Relaxed structures from a DFT study of an N dangling bond (backed by two Si) near the interface of SiO2 on Si3N4

They can include metastable forms and reference structures, such as a clean host or a free molecule. Learned potentials proposed many of the starting structures, and made any amorphous part.

A reaction's end (H11N81O75Si97), relaxed in HSE06:
264
Lattice="11.3 0 0 0 11.3 0 0.0291 0.0511 25.4063" pbc="T T T"
O 6.302 10.149 0.143
Si 6.866 8.629 0.245
Si 3.216 9.731 0.311
O 10.496 10.59 0.328
O 9.012 5.9 0.361
N 1.793 6.477 0.354
N 10.718 7.872 0.438
Si 9.633 2.258 0.699
O 4.999 5.924 0.792
N 4.193 8.371 0.815
N 1.677 9.271 0.881
O 11.081 2.955 0.952
Si 1.152 2.033 1.065
Si 6.131 4.801 1.083
N 3.778 11.148 1.091
N 8.299 3.101 1.297
Si 3.481 3.839 1.332
Si 5.509 10.914 1.288
Si 10.01 6.619 1.412
N 6.268 1.041 1.625
O 2.556 2.551 1.682
N 5.091 3.518 1.727
N 9.264 0.878 1.831
N 6.627 7.968 1.83
Si 10.621 11.134 1.885
N 11.205 5.514 2.009
Si 1.524 6.14 1.975
Si 7.775 1.602 2.081
N 0.678 0.888 2.216
N 2.716 4.97 2.342
N 7.113 5.287 2.43
Si 5.033 8.421 2.377
Si 1.304 9.198 2.577
Si 5.519 2.161 2.726
Si 8.035 3.898 2.807
N 5.204 10.06 2.803
N 9.149 7.112 2.898
H 10.272 9.06 2.943
N 10.983 9.778 2.855
Si 3.756 11.024 2.886
Si 7.394 6.927 2.953
N 1.474 7.549 3.082
N 7.075 2.551 3.416
Si 10.979 4.621 3.461
H 3.618 6.897 3.469
N 2.383 10.188 3.513
N 4.307 1.27 3.634
N 0.874 3.426 3.742
N 9.49 3.851 3.742
N 4.403 7.489 3.688
Si 0.708 1.695 3.829
Si 2.378 4.24 3.85
H 9.731 1.882 4.104
N 10.464 1.282 4.447
Si 9.652 6.719 4.533
N 11.158 5.999 4.646
N 6.821 7.381 4.578
N 2.411 5.666 4.733
Si 1.341 6.919 4.727
N 1.959 1.141 4.902
N 3.428 3.524 4.994
Si 3.523 1.861 5.105
N 8.433 5.557 5.11
Si 1.891 10.717 5.099
H 7.416 2.462 5.202
Si 5.239 7.205 5.157
Si 9.027 4.024 5.459
N 0.324 10.411 5.672
Si 10.281 0.307 5.778
N 9.26 7.779 5.843
Si 7.781 6.85 5.919
N 8.062 2.712 5.961
Si 3.307 4.987 5.96
N 4.866 5.663 6.017
N 1.857 7.694 6.214
N 3.068 10.14 6.239
N 8.918 10.68 6.272
H 10.839 5.01 6.371
H 5.549 10.666 6.423
N 5.06 8.272 6.551
N 4.176 1.531 6.682
N 10.168 4.308 6.658
Si 3.352 8.52 6.796
Si 9.29 9.083 6.891
Si 4.277 11.128 6.969
N 10.728 0.848 7.316
N 2.283 5.166 7.372
Si 5.791 5.27 7.429
N 6.999 6.553 7.393
Si 0.351 10.636 7.378
Si 7.467 2.488 7.55
N 6.062 3.542 7.649
Si 1.832 6.789 7.742
N 7.689 9.16 7.732
Si 7.976 10.894 7.744
Si 6.323 8.133 7.846
N 6.793 0.869 7.914
N 10.755 9.281 7.948
N 1.628 0.206 8.138
Si 4.676 2.544 8.084
Si 10.253 3.793 8.245
N 0.586 3.155 8.27
N 3.167 7.689 8.325
Si 0.53 1.492 8.408
N 8.927 2.713 8.504
Si 1.958 4.061 8.629
N 4.211 10.842 8.696
N 4.905 5.541 8.846
N 3.266 3.085 8.878
N 0.586 6.948 8.939
Si 5.66 0.369 9.231
N 8.874 11.16 9.182
Si 0.239 8.601 9.295
Si 4.301 7.014 9.437
Si 2.59 10.968 9.428
N 5.619 8.145 9.458
Si 9.408 1.455 9.576
N 10.223 4.857 9.59
H 5.277 4.982 9.604
N 5.092 1.856 9.704
N 1.69 9.547 9.859
N 11.087 1.262 9.966
H 9.377 4.829 10.138
N 1.711 4.83 10.16
Si 0.249 5.739 10.201
N 6.466 10.648 10.291
Si 3.563 2.294 10.411
N 2.406 0.992 10.662
Si 8.05 11.178 10.671
Si 5.872 9.137 10.837
N 10.907 8.679 10.887
N 8.441 1.574 10.973
N 3.867 6.49 11.028
H 8.802 7.037 11.037
Si 2.93 5.021 11.345
Si 0.651 0.855 11.365
Si 1.175 9.209 11.458
N 3.669 3.474 11.706
N 11.172 6.251 11.837
Si 9.976 7.536 11.765
O 7.054 8.743 11.913
N 4.478 9.167 11.906
N 8.709 10.756 12.224
Si 3.768 7.634 12.311
N 0.951 10.673 12.267
N 2.042 8.014 12.393
Si 9.085 1.168 12.483
N 10.789 1.589 12.588
O 2.237 5.418 12.773
O 5.604 4.737 12.933
Si 1.158 6.616 12.928
Si 7.444 9.936 12.993
N 6.094 11.059 13.024
Si 4.527 3.532 13.249
N 9.613 8.163 13.315
Si 4.62 10.237 13.306
H 10.181 8.979 13.516
O 3.272 11.117 13.506
O 5.41 2.239 13.584
O 8.042 1.639 13.66
N 4.66 7.052 13.747
Si 1.712 10.744 13.786
Si 6.513 1.143 13.945
Si 6.012 5.962 13.909
O 7.458 6.752 13.886
Si 0.118 1.879 14.128
O 1.176 3.088 14.2
O 0.844 6.887 14.507
Si 8.414 7.941 14.515
O 0.941 0.571 14.61
O 3.595 3.729 14.607
N 7.574 9.442 14.642
O 1.522 9.428 14.671
N 4.856 9.546 14.889
O 10.251 2.14 15.191
Si 4.525 7.919 15.236
O 6.202 5.163 15.317
Si 2.242 3.292 15.417
O 6.4 0.531 15.458
Si 1.539 8.025 15.451
Si 6.292 10.193 15.621
O 3.057 7.631 15.822
O 9.114 7.761 15.956
O 2.42 1.881 16.248
O 5.639 7.399 16.322
O 1.535 4.372 16.452
Si 6.337 5.97 16.706
Si 10.245 1.984 16.791
O 10.509 5.802 16.831
O 0.832 8.245 16.877
O 8.757 1.547 17.166
Si 9.303 6.793 17.233
O 6.16 9.969 17.233
O 0.092 0.966 17.272
O 7.828 6.101 17.329
Si 1.697 0.9 17.375
Si 0.214 4.668 17.392
O 10.582 3.369 17.508
O 1.972 10.578 17.487
O 5.48 5.126 17.741
Si 1.224 9.254 18.097
O 4.693 2.796 18.387
Si 7.981 1.788 18.55
O 7.285 3.25 18.594
Si 5.843 10.771 18.612
O 6.846 0.699 18.706
O 2.274 1.572 18.733
Si 5.812 3.913 18.738
O 9.66 7.514 18.654
O 11.098 9.694 18.733
O 4.391 0.165 18.759
O 0.592 5.08 18.892
Si 3.837 1.643 19.136
O 2.101 8.403 19.191
Si 9.981 8.845 19.544
O 9.055 1.496 19.712
O 8.565 9.575 19.777
O 6.042 9.836 19.926
O 5.749 4.633 20.175
O 3.839 6.568 20.213
Si 0.74 4.966 20.492
Si 2.506 7.471 20.475
O 3.925 2.105 20.679
O 1.844 3.809 20.725
O 1.314 6.438 20.91
Si 7.372 9.841 20.855
Si 4.843 5.615 21.081
O 10.606 8.745 21.051
Si 8.971 0.987 21.244
O 10.656 4.542 21.282
Si 3.136 3.241 21.511
O 7.667 11.323 21.493
O 10.238 0.058 21.612
O 2.869 8.453 21.723
O 8.966 2.403 22.033
O 3.999 4.54 21.957
O 5.792 6.534 21.982
O 7.265 8.71 22.009
Si 10.836 9.953 22.139
O 1.113 10.259 22.371
Si 10.042 3.552 22.453
O 2.661 2.466 22.82
Si 6.808 7.404 22.877
O 11.286 2.69 22.997
Si 2.182 9.204 22.968
O 8.087 6.489 23.281
O 10.128 9.459 23.501
Si 1.405 2.947 23.683
O 9.324 4.332 23.681
O 1.451 4.624 23.753
O 1.271 8.146 23.799
O 3.672 6.548 24.016
O 3.213 9.826 24.065
Si 8.332 5.364 24.435
N 6.109 7.789 24.395
Si 2.536 5.508 24.589
H 9.542 1.831 24.732
O 1.497 1.896 24.912
O 6.924 4.766 25.022
Si 4.705 7.168 25.139
Si 9.956 9.27 25.091
O 3.349 4.242 25.191
Si 1.073 7.994 25.39
O 8.439 8.887 25.357

A reaction's end (H11N81O75Si97), relaxed in HSE06:
264
Lattice="11.3 0 0 0 11.3 0 0.0291 0.0511 25.4063" pbc="T T T"
O 6.301 10.154 0.129
Si 6.865 8.633 0.23
Si 3.213 9.735 0.302
O 10.493 10.593 0.328
O 9.009 5.902 0.355
N 1.787 6.476 0.351
N 10.717 7.875 0.432
Si 9.633 2.26 0.7
O 4.995 5.928 0.786
N 4.192 8.376 0.802
N 1.676 9.272 0.877
O 11.08 2.957 0.954
Si 1.151 2.034 1.068
Si 6.127 4.807 1.079
N 3.776 11.151 1.083
N 8.299 3.102 1.297
Si 3.477 3.842 1.33
Si 5.508 10.918 1.275
Si 10.009 6.621 1.404
N 6.268 1.045 1.616
O 2.555 2.551 1.684
N 5.088 3.523 1.724
N 9.264 0.88 1.835
N 6.628 7.972 1.814
Si 10.62 11.135 1.885
N 11.197 5.513 2.009
Si 1.517 6.14 1.972
Si 7.774 1.603 2.078
N 0.674 0.892 2.221
N 2.709 4.971 2.34
N 7.112 5.293 2.425
Si 5.034 8.424 2.361
Si 1.303 9.198 2.573
Si 5.516 2.164 2.715
Si 8.03 3.902 2.803
N 5.206 10.063 2.791
Si 7.397 6.937 2.941
N 9.151 7.122 2.886
H 10.272 9.06 2.936
N 10.983 9.78 2.855
Si 3.756 11.023 2.875
N 1.467 7.55 3.079
N 7.07 2.552 3.413
Si 10.971 4.623 3.465
H 3.62 6.895 3.451
N 2.384 10.19 3.506
N 4.306 1.27 3.625
N 0.868 3.43 3.745
N 4.402 7.492 3.668
Si 0.704 1.699 3.833
N 9.478 3.851 3.751
Si 2.372 4.246 3.85
H 9.725 1.879 4.113
N 10.463 1.288 4.461
Si 9.655 6.731 4.521
N 11.155 5.999 4.645
N 6.823 7.411 4.558
N 2.415 5.673 4.729
Si 1.341 6.923 4.728
N 1.96 1.143 4.902
N 3.421 3.526 4.994
Si 3.52 1.866 5.085
N 8.425 5.583 5.092
Si 5.243 7.208 5.134
Si 1.899 10.716 5.095
H 7.364 2.478 5.191
Si 8.992 4.051 5.458
N 0.336 10.411 5.677
Si 10.297 0.3 5.785
N 9.267 7.795 5.827
N 4.905 5.631 5.947
Si 7.779 6.88 5.901
N 7.972 2.773 5.965
Si 3.317 4.999 5.955
N 1.851 7.702 6.209
N 3.081 10.145 6.229
N 8.93 10.683 6.281
H 10.802 5.015 6.372
H 5.571 10.664 6.415
N 5.054 8.257 6.544
N 4.216 1.538 6.659
N 10.128 4.316 6.664
Si 3.349 8.518 6.806
Si 9.303 9.082 6.892
Si 4.295 11.118 6.958
N 10.741 0.845 7.323
N 2.282 5.174 7.36
N 7.015 6.583 7.379
Si 0.365 10.633 7.386
Si 5.723 5.407 7.455
Si 7.523 2.425 7.563
Si 1.841 6.802 7.748
N 7.697 9.157 7.732
Si 7.995 10.874 7.759
N 6.808 0.85 7.917
N 6.111 3.55 7.862
Si 6.32 8.138 7.855
N 10.765 9.279 7.95
N 1.645 0.21 8.139
Si 4.605 2.487 8.097
Si 10.259 3.794 8.247
N 0.586 3.164 8.252
N 3.15 7.724 8.338
Si 0.547 1.499 8.407
N 8.948 2.688 8.503
Si 1.959 4.075 8.622
N 4.218 10.848 8.685
N 4.858 5.527 8.811
N 3.218 3.033 8.876
H 6.157 3.804 8.862
N 0.582 6.943 8.942
Si 5.665 0.354 9.239
N 8.889 11.148 9.196
Si 0.243 8.596 9.303
Si 4.328 6.955 9.412
Si 2.594 10.961 9.435
N 5.62 8.147 9.457
Si 9.434 1.437 9.591
N 10.235 4.836 9.602
N 5.084 1.845 9.702
N 1.682 9.555 9.87
N 11.111 1.265 9.97
H 9.363 4.894 10.106
N 1.725 4.828 10.156
Si 0.262 5.732 10.206
N 6.473 10.643 10.297
Si 3.553 2.289 10.432
N 2.417 0.975 10.68
Si 8.056 11.173 10.682
Si 5.872 9.124 10.839
N 10.905 8.675 10.893
N 8.453 1.571 10.974
N 3.863 6.511 11.03
H 8.808 7.024 11.046
Si 2.966 5.035 11.328
Si 0.66 0.847 11.378
Si 1.172 9.206 11.468
N 3.669 3.468 11.709
N 11.183 6.246 11.839
Si 9.982 7.526 11.772
O 7.058 8.744 11.918
N 4.48 9.175 11.911
N 8.71 10.758 12.235
Si 3.768 7.641 12.307
N 0.946 10.668 12.28
N 2.04 8.02 12.405
Si 9.088 1.169 12.492
N 10.793 1.587 12.593
O 2.254 5.415 12.76
O 5.596 4.735 12.941
Si 1.173 6.607 12.929
Si 7.442 9.935 12.999
N 6.096 11.062 13.028
Si 4.523 3.531 13.254
N 9.616 8.155 13.321
Si 4.621 10.239 13.31
H 10.191 8.964 13.528
O 3.269 11.113 13.515
O 5.407 2.237 13.59
O 8.041 1.646 13.661
N 4.661 7.059 13.749
Si 1.709 10.738 13.797
Si 6.006 5.963 13.91
O 7.456 6.749 13.888
Si 6.513 1.146 13.95
Si 0.119 1.877 14.134
O 1.173 3.088 14.208
O 0.856 6.873 14.51
Si 8.412 7.936 14.517
O 0.941 0.569 14.618
O 3.593 3.725 14.614
N 7.575 9.439 14.646
O 1.512 9.424 14.682
N 4.858 9.55 14.894
O 10.248 2.135 15.194
Si 4.527 7.922 15.239
O 6.198 5.166 15.32
Si 2.241 3.291 15.424
O 6.406 0.531 15.463
Si 1.54 8.016 15.454
Si 6.294 10.193 15.625
O 3.06 7.635 15.83
O 9.11 7.757 15.96
O 2.418 1.878 16.254
O 5.639 7.403 16.328
O 1.533 4.37 16.459
Si 6.332 5.972 16.709
Si 10.242 1.979 16.794
O 10.503 5.795 16.834
O 0.83 8.233 16.88
O 8.754 1.542 17.167
Si 9.298 6.788 17.236
O 6.164 9.969 17.237
O 0.088 0.96 17.276
O 7.823 6.098 17.336
Si 1.693 0.894 17.377
Si 0.211 4.664 17.395
O 10.58 3.363 17.512
O 1.969 10.573 17.487
O 5.473 5.128 17.743
Si 1.222 9.247 18.095
O 4.686 2.793 18.386
Si 7.976 1.788 18.549
O 7.279 3.249 18.587
Si 5.841 10.771 18.613
O 6.842 0.7 18.714
O 2.269 1.565 18.737
Si 5.806 3.911 18.734
O 9.657 7.509 18.656
O 11.096 9.69 18.73
O 4.388 0.163 18.759
O 0.588 5.078 18.895
Si 3.833 1.639 19.136
O 2.098 8.399 19.192
Si 9.979 8.841 19.541
O 9.051 1.502 19.712
O 8.564 9.576 19.771
O 6.039 9.836 19.928
O 5.746 4.625 20.174
O 3.836 6.561 20.21
Si 0.738 4.963 20.495
Si 2.504 7.466 20.473
O 3.922 2.101 20.68
O 1.841 3.806 20.728
O 1.313 6.434 20.913
Si 7.372 9.84 20.851
O 10.601 8.744 21.049
Si 4.84 5.61 21.077
Si 8.969 0.987 21.241
O 10.654 4.54 21.285
Si 3.134 3.238 21.511
O 7.669 11.32 21.493
O 10.239 0.059 21.604
O 2.872 8.448 21.72
O 8.964 2.4 22.036
O 3.997 4.537 21.958
O 5.791 6.531 21.976
O 7.268 8.706 22.003
Si 10.837 9.955 22.131
O 1.115 10.258 22.359
Si 10.04 3.548 22.454
O 2.659 2.464 22.822
Si 6.808 7.401 22.868
O 11.283 2.685 23
Si 2.182 9.204 22.96
O 8.085 6.485 23.275
O 10.134 9.467 23.497
Si 1.403 2.944 23.683
O 9.322 4.328 23.683
O 1.447 4.622 23.752
O 1.272 8.149 23.795
O 3.667 6.548 24.011
O 3.211 9.831 24.057
Si 8.33 5.363 24.431
N 6.107 7.79 24.383
Si 2.532 5.508 24.586
H 9.542 1.829 24.734
O 1.494 1.895 24.915
O 6.922 4.766 25.019
Si 4.702 7.17 25.129
Si 9.957 9.274 25.085
O 3.345 4.242 25.19
O 8.438 8.892 25.342
Si 1.072 7.996 25.385
